Relaxed structures: AgRu on amorphous SiO2

The learned potential PET-MAD made the oxide and the electrode by melting and quenching. DFT then relaxed the atoms toward forces of 0.1 eV/Å.

A periodic stack of oxide and electrode (Ag40O68Ru39Si34), relaxed in r2SCAN:
181
Lattice="10.5 0 0 0 10.5 0 0 0 26.3891" pbc="T T T"
O 1.699 3.278 0.032
Si 5.315 1.177 0.083
Si 2.175 7.394 0.168
O 6.444 7.782 0.217
O 3.882 1.855 0.342
O 1.704 5.848 0.341
Si 4.977 8.525 0.375
O 8.929 8.913 0.409
O 8.241 3.263 0.639
Si 2.686 2.618 1.105
Si 7.826 7.964 1.085
O 6.363 1.489 1.268
O 1.783 8.373 1.403
O 8.613 6.604 1.572
Si 7.743 2.161 1.788
O 1.734 1.611 1.929
O 4.626 8.643 1.94
O 8.834 0.989 2.139
O 3.327 3.688 2.151
O 7.297 8.648 2.443
Si 1.511 8.913 2.927
O 10.435 9.411 2.927
Si 5.787 8.793 3.014
Si 8.907 6.214 3.113
O 7.375 2.815 3.24
Si 9.511 0.186 3.41
Si 1.675 1.257 3.509
O 2.292 10.231 3.525
O 10.116 5.145 3.555
O 5.784 10.244 3.696
Si 3.464 3.657 3.771
O 7.534 5.709 3.824
O 2.083 7.67 3.824
O 5.507 7.583 4.014
O 0.139 1.196 4.056
O 4.952 3.227 4.198
O 9.542 7.323 4.194
O 2.475 2.446 4.293
O 3.155 5.161 4.317
O 8.351 10.298 4.508
Si 6.458 2.823 4.59
Si 2.652 6.597 4.903
Si 10.257 6.044 4.977
Si 6.777 10.395 4.979
O 6.518 1.425 5.439
Si 7.515 5.438 5.442
O 7.012 3.922 5.645
Si 5.464 7.657 5.621
O 1.216 6.192 5.663
O 3.85 7.261 5.841
O 6.201 9.145 5.941
O 9.073 5.53 6
O 6.48 6.488 6.139
Ag 1.055 0.558 7.093
Ag 1.467 3.264 8.233
Ag 3.487 1.369 8.308
Ag 1.324 6.097 8.307
Ag 10.444 8.63 8.339
Ag 2.655 8.804 8.264
Ag 9.013 0.541 8.373
Ag 9.33 4.21 8.386
Ag 7.653 8.353 8.365
Ag 6.091 0.199 8.59
Ag 6.549 3.031 8.556
Ag 6.914 5.756 9
Ag 4.966 7.674 9.057
Ag 4.092 4.479 9.209
Ag 1.243 0.176 9.754
Ru 9.548 6.561 9.93
Ag 10.232 2.365 10.357
Ru 4.029 10.059 10.36
Ag 7.641 1.472 10.535
Ru 2.824 6.65 10.477
Ru 4.813 2.044 10.674
Ru 8.778 9.138 10.666
Ru 2.454 2.673 10.766
Ru 1.019 4.847 10.834
Ru 8.451 4.404 10.972
Ru 6.236 9.141 11.065
Ru 6.119 4.212 11.19
Ru 0.63 8.138 11.234
Ru 7.624 7.009 11.548
Ru 5.196 6.652 11.695
Ru 3.077 8.51 12.046
Ru 10.305 0.03 12.12
Ru 2.363 0.459 12.248
Ru 3.486 4.82 12.167
Ru 9.798 5.968 12.387
Ru 5.083 0.239 12.664
Ru 7.779 0.022 12.834
Ru 8.972 2.297 12.901
Ru 6.335 2.384 12.917
Ru 1.706 6.419 12.88
Ru 3.793 2.473 12.977
Ag 1.017 3.014 13.049
Ru 9.15 8.42 13.106
Ru 8.193 4.51 13.547
Ru 5.922 8.553 13.488
Ru 5.664 4.774 13.633
Ru 1.156 8.999 13.629
Ru 4.07 6.82 13.895
Ru 3.577 9.345 14.326
Ru 9.824 0.428 14.516
Ru 10.312 5.467 14.668
Ag 2.582 4.345 14.859
Ag 7.314 6.736 14.949
Ag 2.255 1.333 14.954
Ru 7.631 1.594 14.963
Ru 5.29 0.26 15.225
Ru 5.062 2.655 15.206
Ru 9.62 3.132 15.247
Ru 7.616 9.531 15.158
Ag 1.988 7.017 15.693
Ag 9.854 7.962 15.692
Ru 7.124 3.985 15.752
Ag 4.807 5.48 16.168
Ag 1.316 9.707 16.537
Ag 4.173 8.32 16.785
Ag 9.021 0.421 17.229
Ag 0.877 1.904 17.242
Ag 0.924 4.64 17.229
Ag 8.854 5.752 17.195
Ag 3.656 0.564 17.387
Ag 3.471 3.328 17.432
Ag 6.333 1.837 17.545
Ag 6.353 9.701 17.701
Ag 6.405 7.01 17.782
Ag 8.866 3.108 17.917
Ag 0.739 7.334 18.147
Ag 3.193 6.118 18.228
Ag 8.73 8.384 18.169
Ag 6.267 4.39 18.359
O 3.257 9.649 20.228
O 3.256 2.004 20.445
O 4.574 4.475 20.489
O 7.775 0.354 20.553
O 4.96 7.228 20.629
O 9.862 9.018 20.699
Si 2.863 0.541 21.043
Si 4.44 8.762 20.968
O 5.734 2.204 21.065
O 5.532 9.98 21.076
O 1.256 0.478 21.177
Si 4.32 3.002 21.19
Si 6.441 0.8 21.382
Si 4.864 5.794 21.45
Si 8.52 9.683 21.402
Si 0.301 9.849 21.795
O 7.459 8.633 22.057
O 6.161 5.299 22.368
O 3.606 0.536 22.519
O 3.582 5.855 22.457
O 3.846 8.49 22.462
O 9.47 10.469 22.519
O 3.78 3.307 22.706
O 7.017 0.994 22.9
O 1.092 8.929 22.851
Si 4.009 9.751 23.454
Si 3.506 4.673 23.576
Si 6.848 8.541 23.58
O 5.59 9.58 23.885
Si 6.218 5.535 24.02
O 6.204 7.144 23.997
O 2.081 4.726 24.337
Si 7.358 1.532 24.381
O 8.337 2.82 24.369
O 8.223 8.703 24.4
Si 1.342 9.166 24.434
O 4.802 4.91 24.567
O 2.847 9.795 24.601
O 7.447 5.057 24.998
O 5.926 1.809 25.103
O 0.094 10.003 25.054
O 1.349 7.771 25.216
O 8.154 0.53 25.379
Si 9.034 9.688 25.383
Si 8.551 3.939 25.535
O 10.082 4.549 25.518
Si 1.216 4.64 25.73
O 3.768 7.613 26.187
O 5.108 10.076 26.324

A periodic stack of oxide and electrode (Ag40O68Ru39Si34), relaxed in r2SCAN:
181
Lattice="10.5 0 0 0 10.5 0 0 0 27.2872" pbc="T T T"
O 0.924 6.52 0.029
O 3.143 0.626 0.139
O 2.188 4.215 0.647
O 4.78 9.177 0.925
O 9.548 8.209 1.107
Si 6.181 8.399 1.072
Si 0.016 6.929 1.316
O 7.324 9.486 1.403
Si 3.749 10.329 1.379
O 9.655 5.577 1.592
O 9.546 0.248 1.984
O 1.187 1.978 1.955
Si 8.796 9.315 2.042
O 2.49 9.533 2.025
Si 1.944 3.437 2.066
O 4.494 0.941 2.299
O 6.028 7.264 2.256
O 9.39 2.966 2.447
Si 10.24 1.568 2.622
O 0.939 7.405 2.578
Si 9.887 4.486 2.773
O 3.331 3.201 2.853
O 0.997 4.372 2.994
O 3.467 7.21 2.955
Si 2.228 8.268 2.997
Si 4.955 7.602 3.42
Si 4.075 1.922 3.507
O 8.57 8.739 3.551
O 5.072 9.238 3.715
O 9.225 5.186 4.035
O 10.474 1.121 4.179
O 5.319 2.543 4.358
O 3.13 1.057 4.497
O 2.107 8.951 4.469
O 8.037 2.543 4.694
O 6.779 4.82 4.986
O 5.22 7.287 5.022
Si 6.571 3.185 5.103
Si 8.347 8.63 5.156
Si 8.294 5.423 5.314
Si 5.343 8.931 5.325
Si 2.7 10.221 5.304
O 8.36 7.041 5.593
Si 10.346 0.495 5.67
O 6.9 9.266 5.665
O 9.501 9.603 5.774
O 4.087 9.69 6.066
O 1.39 0.206 6.182
Si 8.53 2.777 6.279
O 8.945 4.375 6.435
O 9.635 1.648 6.611
O 6.894 2.789 6.714
Ag 1.089 7.127 7.7
Ag 4.559 6.843 8.069
Ag 1.989 1.378 8.315
Ag 1.99 4.308 8.353
Ag 6.657 4.638 8.457
Ag 6.802 9.165 8.513
Ag 9.018 7.262 8.69
Ag 3.042 9.07 8.848
Ag 4.794 0.584 8.934
Ru 4.239 4.763 9.826
Ru 2.294 6.702 9.973
Ru 6.539 6.91 10.029
Ru 0.529 8.982 9.965
Ru 0.073 5.341 10.1
Ru 9.739 0.77 10.186
Ru 0.472 2.864 10.243
Ru 7.278 0.732 10.38
Ru 3.338 2.53 10.434
Ru 5.769 2.606 10.472
Ru 8.357 3.154 10.459
Ru 2.016 0.448 10.862
Ag 8.384 8.754 10.979
Ru 5.477 8.952 10.992
Ru 8.536 6.003 11.194
Ru 6.308 4.776 11.262
Ru 4.381 6.625 11.37
Ag 2.192 4.631 11.66
Ru 2.628 8.637 11.676
Ru 0.573 7.18 11.803
Ru 4.491 0.711 11.853
Ru 0.106 10.086 12.212
Ru 8.793 1.569 12.423
Ru 9.7 3.987 12.398
Ru 0.96 2.088 12.581
Ru 6.73 10.407 12.726
Ru 6.396 7.337 12.871
Ru 6.294 2.473 12.986
Ru 3.5 2.834 13.257
Ru 4.496 8.973 13.343
Ru 2.532 0.303 13.365
Ru 5.05 4.811 13.362
Ru 7.586 5.13 13.439
Ag 2.842 6.365 13.605
Ru 9.973 6.154 13.68
Ag 8.736 8.61 13.694
Ru 1.212 4.239 14.097
Ag 1.316 8.435 14.25
Ru 4.891 0.866 14.35
Ru 9.88 2.495 14.638
Ru 7.685 1.289 14.792
Ru 1.831 1.994 15.064
Ag 10.267 10.4 15.101
Ru 6.623 3.524 15.255
Ag 6.523 9.159 15.312
Ru 8.901 4.503 15.417
Ag 6.413 6.333 15.571
Ag 3.696 4.234 15.712
Ag 3.956 7.471 15.756
Ag 1.267 6.318 16.024
Ag 2.854 10.053 16.024
Ag 9.017 7.376 16.152
Ag 5.89 1.195 16.937
Ag 0.59 3.801 17.029
Ag 8.422 10.209 17.182
Ag 8.398 2.507 17.409
Ag 0.494 1.123 17.52
Ag 3.205 2.062 17.507
Ag 0.475 8.86 17.466
Ag 5.005 9.213 17.629
Ag 5.523 3.689 17.915
Ag 7.886 5.26 17.859
Ag 5.23 6.376 18.128
Ag 2.833 4.765 18.312
Ag 10.471 6.257 18.44
Ag 2.672 7.469 18.417
Ag 7.567 7.941 18.567
Ag 2.641 10.175 18.842
Ag 6.726 0.039 19.366
O 10.206 3.442 20.079
Ag 5.016 8.358 20.132
O 2.02 2.348 20.884
O 4.535 1.232 21.078
Si 0.422 2.366 21.129
O 10.355 0.845 21.188
O 5.635 5.974 21.151
O 10.084 8.557 21.307
Si 9.737 4.4 21.362
O 8.118 4.492 21.354
Si 3.46 2.411 21.577
O 4.102 3.874 21.582
O 10.301 5.902 21.697
Si 7.087 5.62 21.892
O 7.95 6.977 22.033
Si 10.262 9.996 22.084
Si 9.557 7.271 22.167
Si 4.81 5.113 22.322
O 10.473 3.339 22.396
Si 4.488 0.573 22.594
O 3.775 9.62 22.725
O 1.129 9.892 22.958
O 8.919 10.042 23.028
O 3.406 1.746 23.085
O 6.24 4.896 23.135
O 3.697 5.803 23.236
O 5.858 0.663 23.443
Si 2.466 9.395 23.704
O 9.735 7.712 23.755
O 2.38 7.841 24.137
Si 8.785 8.958 24.259
O 9.965 1.903 24.54
O 7.336 8.274 24.503
Si 3.408 6.667 24.578
O 4.82 7.346 25.01
O 2.733 10.26 25.028
Si 5.934 0.776 25.076
O 7.405 1.33 25.503
Si 6.067 8.241 25.51
O 9.197 9.906 25.534
Si 9.015 1.044 25.602
O 4.637 1.631 25.567
O 1.932 2.139 25.727
O 2.744 5.689 25.699
O 5.665 9.799 25.678
Si 0.374 2.569 25.768
Si 3.125 1.065 25.892
O 0.472 4.189 25.975
Si 1.586 5.148 26.722
O 9.856 1.768 26.848
O 6.503 7.664 26.958

A periodic stack of oxide and electrode (Ag40O68Ru39Si34), relaxed in r2SCAN:
181
Lattice="10.5 0 0 0 10.5 0 0 0 27.62" pbc="T T T"
O 3.708 3.311 0.004
Si 2.686 6.368 0.135
Si 1.459 0.114 0.311
O 0.373 3.102 0.276
O 1.112 6.568 0.526
Si 0.097 7.843 0.507
O 0.974 9.158 0.748
O 3.485 5.557 1.314
O 5.896 9.171 1.374
Si 3.535 3.927 1.51
O 1.418 1.1 1.589
O 9.465 7.879 1.645
Si 0.866 2.623 1.757
O 2.115 3.543 2.195
O 6.488 1.152 2.327
O 4.702 3.214 2.356
Si 6.386 10.036 2.658
O 10.141 2.726 2.817
Si 5.863 2.421 3.146
Si 9.077 8.381 3.126
O 7.874 9.488 3.107
O 6.879 3.627 3.566
O 5.176 9.851 3.746
O 8.542 7.03 3.826
O 10.457 8.814 3.923
O 10.155 4.861 4.325
O 4.344 5.597 4.334
Si 10.055 3.23 4.367
O 2.891 0.906 4.467
O 1.994 6.978 4.53
O 5.382 1.731 4.55
Si 4.426 0.413 4.749
Si 9.271 6.089 4.907
O 0.781 2.521 5.094
Si 7.318 3.943 5.102
Si 0.868 8.056 5.07
O 8.636 2.922 5.19
O 3.316 3.273 5.239
Si 3.411 6.608 5.24
Si 2.275 2.045 5.523
Si 4.319 4.452 5.546
O 7.965 5.371 5.587
O 10.243 7.064 5.793
O 4.041 7.941 5.841
O 5.866 4.001 5.914
O 1.712 9.095 5.985
O 4.32 10.326 6.268
O 3.475 5.507 6.521
Si 3.261 9.092 6.769
O 2.259 1.632 7.046
Ag 8.807 10.067 7.896
Ag 8.821 2.418 7.988
Ag 8.792 5.305 7.979
Ag 5.929 0.579 8.238
Ag 0.919 0.252 8.335
Ag 6.262 3.708 8.341
Ag 3.632 2.315 8.745
Ag 2.565 5.814 8.828
Ag 10.498 7.534 8.791
Ag 5.008 7.577 8.918
Ag 7.738 7.691 8.864
Ag 2.584 8.714 9.141
Ru 0.884 2.792 9.413
Ru 0.005 4.981 10.07
Ru 9.548 1.233 10.298
Ru 6.936 2.033 10.347
Ru 8.249 4.092 10.305
Ru 7.578 10.032 10.273
Ru 4.635 4.391 10.418
Ru 6.558 5.858 10.63
Ru 4.537 10.217 10.587
Ru 0.225 9.499 10.797
Ru 2.063 1.034 10.922
Ru 2.253 4.355 11.084
Ru 1.202 6.806 11.237
Ru 4.468 2.091 11.315
Ru 6.099 8.376 11.431
Ru 4.014 6.751 11.457
Ag 8.783 7.474 11.47
Ru 0.344 2.748 11.84
Ru 2.556 8.979 11.917
Ru 6.337 0.48 12.286
Ru 6.444 3.865 12.342
Ru 8.482 2.248 12.405
Ru 8.903 10.206 12.421
Ag 9.147 5.054 12.682
Ru 0.869 0.257 12.966
Ru 2.578 2.626 13.012
Ru 3.951 4.789 13.047
Ru 6.215 6.368 12.998
Ru 3.809 0.354 13.105
Ru 0.293 8.293 13.115
Ru 1.29 4.892 13.36
Ru 2.496 6.975 13.509
Ru 4.63 8.342 13.573
Ru 7.172 8.825 13.691
Ru 5.171 2.336 13.842
Ru 7.711 1.052 14.455
Ru 2.371 9.323 14.521
Ag 0.067 2.263 14.656
Ag 8.706 6.816 14.698
Ag 7.912 3.794 14.774
Ru 5.545 10.378 14.819
Ru 2.703 3.999 15.215
Ag 9.493 9.65 15.207
Ru 2.976 1.587 15.354
Ag 5.372 4.808 15.422
Ag 10.438 4.782 15.842
Ag 0.713 7.456 15.799
Ag 6.233 7.565 15.932
Ag 3.538 7.189 16.08
Ru 3.922 10.178 16.442
Ag 6.202 2.149 16.468
Ag 1.112 0.068 16.746
Ag 9.069 1.523 16.985
Ag 7.706 5.4 17.017
Ag 7.093 10.011 17.134
Ag 1.242 2.708 17.363
Ag 3.955 3.203 17.637
Ag 2.094 5.412 17.722
Ag 5.001 5.779 18.097
Ag 9.627 9.28 18.072
Ag 10.046 6.588 18.202
Ag 1.971 8.308 18.161
Ag 9.503 3.881 18.386
Ag 4.794 8.524 18.423
Ag 7.418 7.621 18.606
Ag 5.036 0.838 18.701
Ag 6.549 3.552 18.759
O 7.704 2.402 20.582
O 10.132 0.667 21.037
O 10.117 3.337 21.019
Si 9.216 2.001 21.24
O 0.187 8.461 21.322
O 0.759 5.784 21.572
O 5.787 1.077 21.773
Si 6.958 2.176 22.067
Si 0.101 4.398 22.136
Si 10.379 9.895 22.055
Si 0.749 7.258 22.281
O 8.452 1.823 22.691
O 3.84 9.857 22.712
O 2.221 7.741 22.789
O 8.976 9.685 22.808
Si 5.118 0.275 23.044
O 1.177 10.121 23.049
O 1.14 3.578 23.083
O 9.338 4.822 23.095
O 6.325 3.184 23.184
Si 2.512 9.221 23.418
O 10.277 7.169 23.596
O 6.386 9.93 23.578
Si 7.941 9.802 24.021
O 4.643 1.417 24.104
Si 9.731 5.824 24.333
Si 5.554 2.698 24.554
Si 0.966 3.638 24.695
O 7.982 8.446 24.847
O 8.367 0.511 24.992
O 2.806 9.085 25.011
O 0.511 5.152 25.075
O 4.737 3.93 25.186
O 10.305 2.679 25.255
O 2.314 3.167 25.408
O 8.536 6.057 25.395
O 6.479 2.15 25.754
Si 8.354 7.524 26.086
Si 3.461 3.99 26.178
Si 7.628 1.155 26.271
O 2.952 5.501 26.405
O 5.101 9.229 26.382
Si 3.497 9.134 26.485
O 9.796 7.89 26.723
O 0.441 0.698 26.819
Si 10.208 2.139 26.77
O 8.652 2.026 27.144
O 7.161 7.726 27.167
O 7.203 10.427 27.21
O 2.93 10.431 27.279
O 3.254 7.826 27.4
Si 6.322 9.103 27.439

A periodic stack of oxide and electrode (Ag40O68Ru39Si34), relaxed in r2SCAN:
181
Lattice="10.5 0 0 0 10.5 0 0 0 26.6441" pbc="T T T"
Si 1.406 1.767 0.024
O 3.425 8.196 0.033
Si 7.378 3.457 0.248
O 6.075 4.409 0.288
O 0.014 2.2 0.744
Si 4.585 4.864 0.723
O 8.71 4.185 0.804
O 8.38 8.728 0.95
O 2.569 1.609 1.097
O 7.189 2.155 1.194
O 0.727 4.672 1.334
Si 10.045 3.571 1.475
O 4.561 6.295 1.496
Si 3.466 7.497 1.51
O 3.972 3.757 1.715
O 2.02 6.902 1.888
O 9.884 6.826 2.036
O 4.931 1.319 2.084
Si 3.609 2.247 2.146
Si 0.76 6.002 2.266
Si 9.156 8.243 2.28
Si 6.426 1.71 2.55
O 3.815 8.626 2.59
O 10.285 9.261 2.803
O 9.815 3.374 3.076
O 7.267 0.543 3.316
O 8.007 8.192 3.413
O 2.965 2.311 3.619
O 6.263 2.925 3.638
O 0.729 0.934 3.733
O 7.272 5.646 3.71
O 0.793 5.45 3.804
Si 4.323 8.774 4.114
Si 7.05 7.201 4.206
Si 0.106 10.017 4.203
O 5.563 7.738 4.27
Si 10.497 4.134 4.352
O 4.7 10.33 4.355
Si 1.792 1.793 4.606
Si 7.787 0.434 4.872
O 9.197 10.228 4.998
O 0.998 3.134 5.144
Si 6.479 2.793 5.247
Si 7.808 5.237 5.225
O 9.293 4.638 5.324
O 3.265 8.454 5.281
O 1.021 9.268 5.262
O 7.873 1.964 5.437
O 7.667 6.811 5.72
O 2.34 0.851 5.78
Si 5.145 0.297 5.869
O 5.285 1.935 5.919
O 6.709 4.252 5.902
O 6.704 10.209 5.865
Si 2.44 9.677 6.235
O 4.141 10.173 6.933
Ag 3.155 6.811 7.104
Ag 9.508 7.607 7.195
Ag 2.153 4.286 7.833
Ag 10.142 10.319 7.895
Ag 5.108 5.201 8.265
Ag 1.769 8.728 8.431
Ag 7.526 9.251 8.428
Ag 8.17 1.587 8.553
Ag 9.321 4.2 8.674
Ag 0.682 2.185 8.83
Ag 7.671 6.354 9.032
Ag 3.125 0.857 9.081
Ru 0.51 6.266 9.057
Ag 5.196 7.822 9.215
Ru 2.899 6.131 9.732
Ag 6.743 3.543 9.767
Ru 9.758 8.349 9.827
Ag 5.81 0.146 10.05
Ag 3.799 3.418 9.982
Ru 0.791 10.318 10.595
Ag 3.41 9.214 10.737
Ru 8.718 0.03 10.757
Ru 1.131 4.482 10.773
Ru 9.403 2.592 10.949
Ag 5.757 5.703 11.14
Ru 1.29 7.54 11.094
Ru 9.607 6.163 11.174
Ag 7.308 8.058 11.289
Ru 1.594 2.091 11.428
Ag 6.879 1.84 11.913
Ru 8.357 4.444 12.024
Ag 4.141 1.396 12.101
Ag 3.579 6.798 12.368
Ru 10.053 8.899 12.371
Ru 10.207 0.945 12.623
Ag 3.213 4.093 12.61
Ag 5.265 9.384 12.662
Ru 1.86 10.146 12.946
Ru 0.305 3.641 13.044
Ru 0.533 6.163 13.204
Ag 7.79 10.009 13.305
Ag 6.008 4.025 13.363
Ru 8.704 7.231 13.657
Ru 6.073 6.88 13.915
Ru 8.576 2.29 14.064
Ru 1.939 2.035 14.163
Ru 1.345 8.234 14.421
Ru 5.922 1.374 14.489
Ru 8.759 4.762 14.496
Ru 3.876 8.062 14.659
Ru 3.736 0.075 14.751
Ru 0.008 10.488 14.941
Ru 4.022 2.823 15.033
Ru 1.593 4.667 15.017
Ru 4.124 5.237 14.978
Ru 6.002 9.256 15.399
Ru 10.315 6.578 15.616
Ru 8.69 8.907 15.697
Ru 7.902 0.719 15.775
Ru 7.681 6.657 15.868
Ag 6.457 3.907 16.127
Ag 10.312 2.678 16.244
Ru 2.399 6.766 16.174
Ru 1.946 0.58 16.267
Ru 5.257 6.877 16.361
Ru 1.06 8.819 16.829
Ru 3.619 9.159 16.896
Ag 5.051 1.107 17.15
Ag 2.461 2.944 17.315
Ag 8.737 4.73 17.475
Ag 9.773 0.135 17.844
Ag 0.891 5.156 17.868
Ag 7.036 9.433 17.931
Ag 7.75 2.123 17.985
Ag 3.854 5.195 18.01
Ag 9.382 7.572 18.12
Ag 2.241 7.455 18.884
Ag 5.004 7.82 18.905
Ag 2.088 10.409 18.912
O 4.9 3.435 19.696
O 7.486 2.646 20.59
O 2.584 1.696 20.701
O 10.315 2.765 20.788
Si 3.711 2.95 20.781
Si 6.074 3.451 20.911
O 2.436 3.991 21.039
O 9.069 0.537 21.277
Si 1.377 2.731 21.302
O 10.484 8.641 21.303
Si 8.878 2.151 21.358
O 6.448 4.95 21.393
O 8.581 6.501 21.508
O 4.926 2.774 21.918
Si 9.607 7.545 22.191
Si 9.775 9.892 22.167
Si 7.336 5.884 22.378
O 1.228 2.441 22.884
O 8.568 2.527 22.892
O 8.772 8.805 22.894
O 6.555 7.145 23.03
O 0.208 0.049 23.318
O 10.47 6.721 23.284
O 7.896 4.978 23.59
O 2.18 4.603 23.802
Si 8.571 3.602 24.104
Si 1.158 3.412 24.165
O 3.163 6.915 24.327
O 4.825 8.912 24.264
Si 6.195 7.976 24.374
O 10.126 3.857 24.455
Si 0.248 7.139 24.838
O 1.021 8.562 24.815
Si 0.404 10.046 24.862
Si 2.567 5.586 25.007
O 7.27 8.861 25.139
Si 4.099 7.829 25.262
O 7.716 3.042 25.35
O 1.762 2.859 25.54
O 5.506 6.974 25.48
O 1.137 6.062 25.634
O 9.345 7.344 25.604
O 9.475 10.025 25.602
O 1.35 0.417 25.796
Si 8.602 8.735 26.005
O 3.579 4.987 26.095

A periodic stack of oxide and electrode (Ag40O68Ru39Si34), relaxed in r2SCAN:
181
Lattice="10.5 0 0 0 10.5 0 0 0 27.1484" pbc="T T T"
Si 1.169 6.394 0.199
O 1.812 2.118 0.349
Si 0.86 3.446 0.542
O 5.081 8.396 0.671
O 7.817 10.028 0.663
O 1.366 4.933 0.893
O 1.356 10.055 0.872
O 0.758 7.504 1.311
Si 6.032 5.445 1.414
O 7.287 6.546 1.54
O 10.285 3.144 1.732
O 4.559 6.08 1.655
Si 1.473 8.826 1.936
Si 4.449 7.689 1.979
O 2.986 8.333 2.233
Si 7.913 10.419 2.202
O 6.666 0.976 2.354
O 9.403 0.513 2.5
O 6.614 4.63 2.737
O 9.279 5.27 2.97
Si 7.764 5.822 2.952
Si 10.03 3.859 3.166
O 7.685 9.198 3.237
O 5.331 7.893 3.291
O 0.768 9.379 3.308
Si 0.031 0.293 3.661
Si 5.915 1.134 3.76
O 1.211 1.448 3.819
O 0.964 4.062 3.941
O 4.678 2.162 3.971
Si 6.687 8.236 4.113
O 9.15 2.94 4.168
O 7.54 6.811 4.192
O 5.424 10.216 4.366
O 7.049 1.692 4.774
Si 1.411 2.753 4.821
O 9.685 0.459 5.07
Si 9.399 2.029 5.514
Si 4.179 2.151 5.542
O 2.837 3.038 5.503
O 6.413 8.535 5.684
O 0.351 2.563 6.045
O 3.969 0.672 6.121
Si 5.243 9.861 6.054
Ag 0.007 5.751 6.323
Si 6.805 1.825 6.375
O 5.447 2.802 6.49
O 8.335 2.269 6.736
O 6.434 0.334 6.862
Ag 9.661 8.355 7.224
Ag 6.878 6.982 7.456
Ag 4.29 5.773 7.846
Ag 4.179 8.602 7.911
Ag 1.753 7.248 8.002
Ag 1.159 10.015 8.211
Ag 1.687 4.459 8.266
Ru 5.221 3.369 8.802
Ru 9.646 6.119 8.805
Ag 9.047 0.479 9.06
Ag 3.378 0.843 9.057
Ag 6.011 10.296 9.145
Ru 9.638 3.663 9.395
Ag 8.067 8.431 9.463
Ru 0.84 2.1 9.745
Ru 7.564 5.633 9.865
Ru 7.297 3.068 10.041
Ru 5.593 7.102 10.068
Ru 3.103 6.12 10.277
Ru 0.269 8.089 10.266
Ru 2.863 8.692 10.347
Ru 2.889 3.245 10.447
Ru 0.507 5.485 10.718
Ru 5.088 2.075 10.861
Ru 1.016 10.476 10.911
Ru 5.071 4.675 10.974
Ru 7.16 0.618 11.44
Ru 9.377 1.635 11.506
Ru 4.502 10.132 11.467
Ru 8.801 4.375 11.69
Ru 6.62 8.721 11.734
Ru 8.99 6.917 11.761
Ru 9.3 9.577 11.787
Ru 0.892 3.203 12.108
Ru 1.765 7.153 12.245
Ru 4.287 7.396 12.202
Ru 2.766 1.543 12.381
Ru 2.935 4.835 12.395
Ru 6.647 6.054 12.435
Ru 6.973 2.963 12.548
Ru 2.549 9.536 12.874
Ru 0.506 0.765 13.179
Ru 0.383 5.32 13.354
Ru 5.013 4.164 13.475
Ag 5.089 1.368 13.687
Ru 7.843 8.011 13.76
Ag 7.843 0.404 14.045
Ag 0.041 8.474 13.955
Ag 9.264 2.784 14.144
Ru 8.586 5.595 14.088
Ag 5.334 9.218 14.201
Ru 4.997 6.465 14.499
Ru 2.844 7.891 14.669
Ag 1.464 2.895 14.799
Ru 2.813 5.373 14.809
Ag 2.728 0.363 15.23
Ag 6.94 3.628 15.466
Ag 10.08 0.161 15.653
Ru 7.038 6.551 15.688
Ag 4.048 2.893 15.832
Ag 0.603 6.634 15.901
Ag 5.988 0.888 16.157
Ag 7.655 9.187 16.293
Ag 9.892 4.245 16.431
Ag 4.494 9.002 16.834
Ag 4.972 5.154 17.107
Ag 1.456 9.188 17.111
Ag 8.472 1.926 17.29
Ag 2.093 4.242 17.282
Ag 0.923 1.671 17.474
Ag 2.911 6.882 17.455
Ag 9.142 7.246 17.628
Ag 3.629 0.945 17.894
Ag 7.65 4.866 17.933
Ag 5.861 2.703 18.214
Ag 6.325 7.427 18.228
Ag 9.501 10.001 18.304
Ag 6.458 10.325 18.611
O 9.222 4.619 19.917
O 1.132 5.939 20.226
O 1.19 3.205 20.272
Si 0.293 4.549 20.507
O 2.389 0.774 21.226
O 2.403 8.403 21.264
Si 1.834 6.84 21.447
Si 1.482 2.139 21.504
Si 8.661 4.933 21.475
O 8.544 6.54 21.636
O 9.51 8.974 21.576
O 10.492 1.409 21.685
O 7.33 4.195 21.997
O 2.974 5.782 21.952
O 10.147 4.477 22.056
Si 2.286 9.853 22.084
Si 9.974 10.43 22.231
Si 9.571 7.547 22.404
O 0.603 7.032 22.46
O 2.26 3.171 22.59
O 4.772 3.949 22.82
Si 3.229 4.493 22.942
O 0.865 9.914 22.909
O 8.582 0.254 22.958
Si 6.331 3.666 23.196
O 3.34 10.019 23.299
O 6.678 2.081 23.43
Si 7.973 1.29 24.015
O 9.149 7.477 23.958
O 9.175 2.342 24.355
O 3.006 5.241 24.404
O 6.674 4.428 24.565
O 2.457 8.001 24.592
Si 2.907 9.576 24.809
Si 3.185 6.658 25.209
O 7.714 0.452 25.371
O 4.752 7.037 25.428
O 1.855 0.1 25.537
Si 9.264 7.132 25.538
O 4.228 9.612 25.726
O 6.689 8.665 25.789
Si 9.499 2.558 25.925
O 8.166 6.003 25.938
Si 7.315 4.628 26.033
O 0.15 6.502 26.095
O 0.176 3.617 26.219
Si 5.182 8.402 26.216
O 9.175 8.632 26.169
Si 7.892 9.612 26.283
O 8.156 3.297 26.496
O 10.115 1.148 26.553
O 2.634 6.621 26.723
Si 1.179 0.708 26.9
O 6.115 4.739 27.12
